Relaxed structures from a DFT study of Si(CH3)2(CHCH2) adsorbed on Al-terminated θ-CuAl2(001)

They can include metastable forms and reference structures, such as a clean host or a free molecule. Learned potentials proposed many of the starting structures, and made any amorphous part.

A slab (Al64C4Cu24H9Si), relaxed in rev-vdW-DF2 with the first 48 atoms held:
102
Lattice="12.0884 0 0 0 12.0884 0 0 0 25" pbc="T T F"
Al 3.979 0.957 6
Al 10.023 0.957 6
Al 0.957 2.065 6
Al 7.001 2.065 6
Al 5.088 3.979 6
Al 11.132 3.979 6
Al 2.065 5.088 6
Al 8.11 5.088 6
Al 3.979 7.001 6
Al 10.023 7.001 6
Al 0.957 8.11 6
Al 7.001 8.11 6
Al 5.088 10.023 6
Al 11.132 10.023 6
Al 2.065 11.132 6
Al 8.11 11.132 6
Cu 0 0 7.218
Cu 6.044 0 7.218
Cu 3.022 3.022 7.218
Cu 9.066 3.022 7.218
Cu 0 6.044 7.218
Cu 6.044 6.044 7.218
Cu 3.022 9.066 7.218
Cu 9.066 9.066 7.218
Al 2.065 0.957 8.435
Al 8.11 0.957 8.435
Al 5.088 2.065 8.435
Al 11.132 2.065 8.435
Al 0.957 3.979 8.435
Al 7.001 3.979 8.435
Al 3.979 5.088 8.435
Al 10.023 5.088 8.435
Al 2.065 7.001 8.435
Al 8.11 7.001 8.435
Al 5.088 8.11 8.435
Al 11.132 8.11 8.435
Al 0.957 10.023 8.435
Al 7.001 10.023 8.435
Al 3.979 11.132 8.435
Al 10.023 11.132 8.435
Cu 0 0 9.653
Cu 6.044 0 9.653
Cu 3.022 3.022 9.653
Cu 9.066 3.022 9.653
Cu 0 6.044 9.653
Cu 6.044 6.044 9.653
Cu 3.022 9.066 9.653
Cu 9.066 9.066 9.653
Al 10.027 0.922 10.817
Al 0.999 2.025 10.833
Al 7.002 2.058 10.832
Al 11.177 3.939 10.803
Al 5.114 3.97 10.797
Al 2.079 5.099 10.788
Al 8.142 5.106 10.808
Al 3.966 6.984 10.788
Al 0.948 8.147 10.83
Al 6.973 8.147 10.808
Al 11.147 10.029 10.805
Al 5.049 10.059 10.838
Al 8.111 11.139 10.817
Al 3.926 0.912 10.856
Al 10.032 7.011 10.852
Al 2.065 11.111 10.972
Cu 3.039 3.036 12.097
Cu 9.085 2.994 12.12
Cu 6.06 6.05 12.104
Cu 12.077 6.06 12.125
Cu 3.024 9.049 12.094
Cu 9.061 9.062 12.123
Cu 0.051 12.064 12.168
Cu 5.983 12.084 12.175
Al 5.168 2.179 13.031
Al 8.186 0.863 13.088
Al 11.156 2.102 13.089
Al 0.948 4.017 13.094
Al 7.031 3.991 13.117
Al 3.995 5.101 13.111
Al 9.992 5.097 13.099
Al 2.115 6.936 13.075
Al 8.15 6.957 13.093
Al 5.101 8.076 13.092
Al 11.256 8.277 13.056
Al 6.986 9.979 13.1
Al 10.066 11.089 13.159
Al 1.77 1.342 13.395
Al 1.073 10.082 13.477
Al 4.262 10.768 13.488
C 2.062 10.074 15.24
H 2.337 9.006 15.339
C 3.314 10.974 15.269
Si 2.755 0.665 15.558
H 5.151 1.513 15.635
H 4.01 2.788 16.137
H 1.37 10.288 16.076
H 4.029 10.686 16.068
C 4.212 1.707 16.18
H 0.478 0.305 16.606
C 1.423 0.781 16.904
H 1.209 1.84 17.118
H 4.396 1.44 17.235
H 1.77 0.308 17.837

A slab (Al64C4Cu24H9Si), relaxed in rev-vdW-DF2 with the first 48 atoms held:
102
Lattice="12.0884 0 0 0 12.0884 0 0 0 25" pbc="T T F"
Al 3.979 0.957 6
Al 10.023 0.957 6
Al 0.957 2.065 6
Al 7.001 2.065 6
Al 5.088 3.979 6
Al 11.132 3.979 6
Al 2.065 5.088 6
Al 8.11 5.088 6
Al 3.979 7.001 6
Al 10.023 7.001 6
Al 0.957 8.11 6
Al 7.001 8.11 6
Al 5.088 10.023 6
Al 11.132 10.023 6
Al 2.065 11.132 6
Al 8.11 11.132 6
Cu 0 0 7.218
Cu 6.044 0 7.218
Cu 3.022 3.022 7.218
Cu 9.066 3.022 7.218
Cu 0 6.044 7.218
Cu 6.044 6.044 7.218
Cu 3.022 9.066 7.218
Cu 9.066 9.066 7.218
Al 2.065 0.957 8.435
Al 8.11 0.957 8.435
Al 5.088 2.065 8.435
Al 11.132 2.065 8.435
Al 0.957 3.979 8.435
Al 7.001 3.979 8.435
Al 3.979 5.088 8.435
Al 10.023 5.088 8.435
Al 2.065 7.001 8.435
Al 8.11 7.001 8.435
Al 5.088 8.11 8.435
Al 11.132 8.11 8.435
Al 0.957 10.023 8.435
Al 7.001 10.023 8.435
Al 3.979 11.132 8.435
Al 10.023 11.132 8.435
Cu 0 0 9.653
Cu 6.044 0 9.653
Cu 3.022 3.022 9.653
Cu 9.066 3.022 9.653
Cu 0 6.044 9.653
Cu 6.044 6.044 9.653
Cu 3.022 9.066 9.653
Cu 9.066 9.066 9.653
Al 10.024 0.927 10.781
Al 3.994 0.968 10.814
Al 0.955 2.079 10.814
Al 6.998 2.064 10.85
Al 11.142 3.955 10.798
Al 2.062 5.119 10.793
Al 8.112 5.09 10.799
Al 3.954 7.008 10.778
Al 10.023 7 10.815
Al 6.986 8.115 10.814
Al 5.095 10.012 10.816
Al 8.14 11.117 10.805
Al 2.096 11.159 10.782
Al 5.082 3.986 10.861
Al 0.932 8.089 10.877
Al 11.108 10.011 10.861
Cu 0.016 0.013 12.102
Cu 9.058 2.964 12.128
Cu 3.027 3.079 12.143
Cu 5.995 6.041 12.135
Cu 12.073 6.044 12.11
Cu 9.08 9.043 12.141
Cu 2.989 9.062 12.138
Cu 6.098 12.086 12.141
Al 8.381 0.694 13.037
Al 3.705 5.387 13.039
Al 0.85 9.966 12.963
Al 2.126 0.95 13.095
Al 5.119 2.092 13.124
Al 11.151 2.053 13.123
Al 6.973 3.95 13.117
Al 0.9 3.953 13.096
Al 9.976 5.042 13.078
Al 8.097 6.928 13.079
Al 5.054 8.121 13.132
Al 6.957 9.953 13.095
Al 3.977 11.172 13.103
Al 10.844 7.796 13.431
Al 10.296 10.894 13.493
Al 1.764 7.23 13.567
C 11.482 7.974 15.341
C 0.887 7.584 15.381
Si 10.968 9.77 15.663
H 1.003 6.615 15.901
H 1.51 8.308 15.937
H 10.874 7.326 15.998
H 8.597 9.095 16.132
H 1.132 10.824 16.113
C 0.168 10.757 16.64
C 9.356 9.694 16.662
H 8.937 10.698 16.828
H 11.9 11.785 16.812
H 9.536 9.223 17.643
H 0.348 10.287 17.621

A slab (Al64C4Cu24H9Si), relaxed in rev-vdW-DF2 with the first 48 atoms held:
102
Lattice="12.0884 0 0 0 12.0884 0 0 0 25" pbc="T T F"
Al 3.979 0.957 6
Al 10.023 0.957 6
Al 0.957 2.065 6
Al 7.001 2.065 6
Al 5.088 3.979 6
Al 11.132 3.979 6
Al 2.065 5.088 6
Al 8.11 5.088 6
Al 3.979 7.001 6
Al 10.023 7.001 6
Al 0.957 8.11 6
Al 7.001 8.11 6
Al 5.088 10.023 6
Al 11.132 10.023 6
Al 2.065 11.132 6
Al 8.11 11.132 6
Cu 0 0 7.218
Cu 6.044 0 7.218
Cu 3.022 3.022 7.218
Cu 9.066 3.022 7.218
Cu 0 6.044 7.218
Cu 6.044 6.044 7.218
Cu 3.022 9.066 7.218
Cu 9.066 9.066 7.218
Al 2.065 0.957 8.435
Al 8.11 0.957 8.435
Al 5.088 2.065 8.435
Al 11.132 2.065 8.435
Al 0.957 3.979 8.435
Al 7.001 3.979 8.435
Al 3.979 5.088 8.435
Al 10.023 5.088 8.435
Al 2.065 7.001 8.435
Al 8.11 7.001 8.435
Al 5.088 8.11 8.435
Al 11.132 8.11 8.435
Al 0.957 10.023 8.435
Al 7.001 10.023 8.435
Al 3.979 11.132 8.435
Al 10.023 11.132 8.435
Cu 0 0 9.653
Cu 6.044 0 9.653
Cu 3.022 3.022 9.653
Cu 9.066 3.022 9.653
Cu 0 6.044 9.653
Cu 6.044 6.044 9.653
Cu 3.022 9.066 9.653
Cu 9.066 9.066 9.653
Al 10.014 0.942 10.799
Al 1.002 2.022 10.841
Al 6.999 2.092 10.799
Al 11.179 3.942 10.806
Al 5.093 3.988 10.825
Al 2.083 5.1 10.805
Al 8.132 5.119 10.803
Al 3.953 7.011 10.825
Al 10.031 7.011 10.831
Al 0.954 8.128 10.826
Al 6.965 8.153 10.815
Al 5.058 10.056 10.822
Al 8.122 11.15 10.791
Al 3.939 0.913 10.879
Al 11.164 10.015 10.852
Al 2.049 11.133 10.957
Cu 6.047 0.024 12.089
Cu 9.082 3.029 12.11
Cu 12.084 6.026 12.108
Cu 6.023 6.075 12.125
Cu 9.059 9.065 12.123
Cu 12.078 12.087 12.122
Cu 3.039 2.989 12.15
Cu 3.001 9.098 12.152
Al 5.224 2.191 13.032
Al 8.116 0.96 13.111
Al 11.139 2.108 13.076
Al 0.953 3.993 13.104
Al 7.049 4.038 13.131
Al 9.988 5.122 13.088
Al 3.901 5.165 13.09
Al 8.132 6.969 13.093
Al 11.201 8.148 13.076
Al 5.118 8.165 13.103
Al 6.997 10.038 13.096
Al 9.954 11.178 13.086
Al 2.026 7.021 13.152
Al 4.182 10.964 13.303
Al 0.951 10.022 13.361
Al 1.723 1.278 13.463
H 4.551 0.743 14.954
C 3.813 11.999 14.997
C 2.38 0.45 15.179
Si 1.225 11.091 15.573
H 11.231 0.432 15.692
H 4.137 11.388 15.863
H 2.333 1.207 15.989
C 11.7 11.745 16.319
H 2.897 9.426 16.485
H 10.963 10.939 16.465
C 1.985 9.917 16.856
H 1.262 9.127 17.109
H 11.906 0.106 17.306
H 2.238 10.456 17.784

A slab (Al64C4Cu24H9Si), relaxed in rev-vdW-DF2 with the first 48 atoms held:
102
Lattice="12.0884 0 0 0 12.0884 0 0 0 25" pbc="T T F"
Al 3.979 0.957 6
Al 10.023 0.957 6
Al 0.957 2.065 6
Al 7.001 2.065 6
Al 5.088 3.979 6
Al 11.132 3.979 6
Al 2.065 5.088 6
Al 8.11 5.088 6
Al 3.979 7.001 6
Al 10.023 7.001 6
Al 0.957 8.11 6
Al 7.001 8.11 6
Al 5.088 10.023 6
Al 11.132 10.023 6
Al 2.065 11.132 6
Al 8.11 11.132 6
Cu 0 0 7.218
Cu 6.044 0 7.218
Cu 3.022 3.022 7.218
Cu 9.066 3.022 7.218
Cu 0 6.044 7.218
Cu 6.044 6.044 7.218
Cu 3.022 9.066 7.218
Cu 9.066 9.066 7.218
Al 2.065 0.957 8.435
Al 8.11 0.957 8.435
Al 5.088 2.065 8.435
Al 11.132 2.065 8.435
Al 0.957 3.979 8.435
Al 7.001 3.979 8.435
Al 3.979 5.088 8.435
Al 10.023 5.088 8.435
Al 2.065 7.001 8.435
Al 8.11 7.001 8.435
Al 5.088 8.11 8.435
Al 11.132 8.11 8.435
Al 0.957 10.023 8.435
Al 7.001 10.023 8.435
Al 3.979 11.132 8.435
Al 10.023 11.132 8.435
Cu 0 0 9.653
Cu 6.044 0 9.653
Cu 3.022 3.022 9.653
Cu 9.066 3.022 9.653
Cu 0 6.044 9.653
Cu 6.044 6.044 9.653
Cu 3.022 9.066 9.653
Cu 9.066 9.066 9.653
Al 10.01 0.961 10.826
Al 6.981 2.052 10.778
Al 5.101 3.94 10.775
Al 11.167 3.965 10.755
Al 8.12 5.077 10.846
Al 3.96 6.974 10.799
Al 10.031 6.981 10.833
Al 0.961 8.126 10.819
Al 6.994 8.118 10.816
Al 5.08 10.024 10.846
Al 11.153 10.03 10.822
Al 8.106 11.148 10.815
Al 2.08 11.176 10.754
Al 3.979 0.999 10.873
Al 0.986 2.074 10.864
Al 2.05 5.061 10.86
Cu 12.081 0.061 12.145
Cu 3.018 3.022 12.098
Cu 9.029 3.01 12.124
Cu 6.078 6.013 12.126
Cu 3.035 9.088 12.132
Cu 9.09 9.063 12.131
Cu 5.978 12.079 12.143
Cu 0.044 6.035 12.158
Al 11.238 2.29 12.983
Al 6.804 3.756 13.025
Al 3.699 11.331 13.018
Al 8.033 0.952 13.139
Al 4.011 5.075 13.082
Al 10.071 5.053 13.127
Al 8.208 6.922 13.088
Al 2.163 6.976 13.084
Al 5.131 8.109 13.103
Al 11.246 8.21 13.077
Al 6.977 9.981 13.105
Al 0.997 10.119 13.145
Al 9.941 11.214 13.085
Al 1.849 1.214 13.543
Al 4.885 1.875 13.485
Al 1.198 4.178 13.499
C 1.919 2.078 15.395
C 1.421 3.54 15.413
Si 3.774 1.831 15.734
H 0.418 3.603 15.869
H 2.074 4.219 15.987
H 1.35 1.445 16.102
H 3.492 11.465 16.213
H 4.444 4.212 16.266
C 4.014 0.218 16.696
C 4.501 3.239 16.778
H 5.08 12.04 16.773
H 5.563 3.04 16.989
H 3.613 0.322 17.718
H 3.968 3.328 17.739

A slab (Al64C4Cu24H9Si), relaxed in rev-vdW-DF2 with the first 48 atoms held:
102
Lattice="12.0884 0 0 0 12.0884 0 0 0 25" pbc="T T F"
Al 3.979 0.957 6
Al 10.023 0.957 6
Al 0.957 2.065 6
Al 7.001 2.065 6
Al 5.088 3.979 6
Al 11.132 3.979 6
Al 2.065 5.088 6
Al 8.11 5.088 6
Al 3.979 7.001 6
Al 10.023 7.001 6
Al 0.957 8.11 6
Al 7.001 8.11 6
Al 5.088 10.023 6
Al 11.132 10.023 6
Al 2.065 11.132 6
Al 8.11 11.132 6
Cu 0 0 7.218
Cu 6.044 0 7.218
Cu 3.022 3.022 7.218
Cu 9.066 3.022 7.218
Cu 0 6.044 7.218
Cu 6.044 6.044 7.218
Cu 3.022 9.066 7.218
Cu 9.066 9.066 7.218
Al 2.065 0.957 8.435
Al 8.11 0.957 8.435
Al 5.088 2.065 8.435
Al 11.132 2.065 8.435
Al 0.957 3.979 8.435
Al 7.001 3.979 8.435
Al 3.979 5.088 8.435
Al 10.023 5.088 8.435
Al 2.065 7.001 8.435
Al 8.11 7.001 8.435
Al 5.088 8.11 8.435
Al 11.132 8.11 8.435
Al 0.957 10.023 8.435
Al 7.001 10.023 8.435
Al 3.979 11.132 8.435
Al 10.023 11.132 8.435
Cu 0 0 9.653
Cu 6.044 0 9.653
Cu 3.022 3.022 9.653
Cu 9.066 3.022 9.653
Cu 0 6.044 9.653
Cu 6.044 6.044 9.653
Cu 3.022 9.066 9.653
Cu 9.066 9.066 9.653
Al 3.963 0.932 10.811
Al 10.023 0.952 10.81
Al 0.93 2.075 10.799
Al 7.01 2.077 10.835
Al 5.106 3.97 10.828
Al 11.111 3.997 10.821
Al 2.081 5.116 10.789
Al 3.964 7.001 10.801
Al 0.929 8.107 10.793
Al 7.029 8.079 10.826
Al 5.109 9.986 10.794
Al 11.129 9.994 10.789
Al 8.145 11.141 10.8
Al 8.15 5.134 10.851
Al 2.058 11.122 10.865
Al 10.033 7.002 10.986
Cu 3.04 3.019 12.108
Cu 6.023 6.035 12.12
Cu 12.078 6.037 12.109
Cu 9.086 9.03 12.143
Cu 2.982 9.083 12.128
Cu 0.018 12.05 12.131
Cu 6.063 12.085 12.114
Cu 9.075 3.051 12.15
Al 0.975 3.918 13.044
Al 2.114 0.929 13.102
Al 8.183 0.891 13.096
Al 11.183 2.035 13.093
Al 5.122 2.08 13.105
Al 6.957 3.946 13.102
Al 3.887 5.152 13.086
Al 2.024 7.021 13.14
Al 5.029 8.142 13.098
Al 0.713 9.787 13.05
Al 6.949 10.008 13.052
Al 10.037 11.107 13.121
Al 3.969 11.165 13.104
Al 10.344 4.755 13.422
Al 7.691 7.303 13.396
Al 10.991 7.876 13.602
C 10.576 5.475 15.287
C 10.419 7.007 15.364
H 11.624 5.184 15.489
Si 8.616 7.447 15.678
H 8.986 9.945 15.696
H 9.957 4.931 16.024
H 11.048 7.442 16.167
C 8.49 9.211 16.352
H 7.442 9.524 16.48
H 7.705 5.264 16.572
C 7.758 6.305 16.922
H 6.726 6.651 17.092
H 8.982 9.261 17.339
H 8.284 6.315 17.891
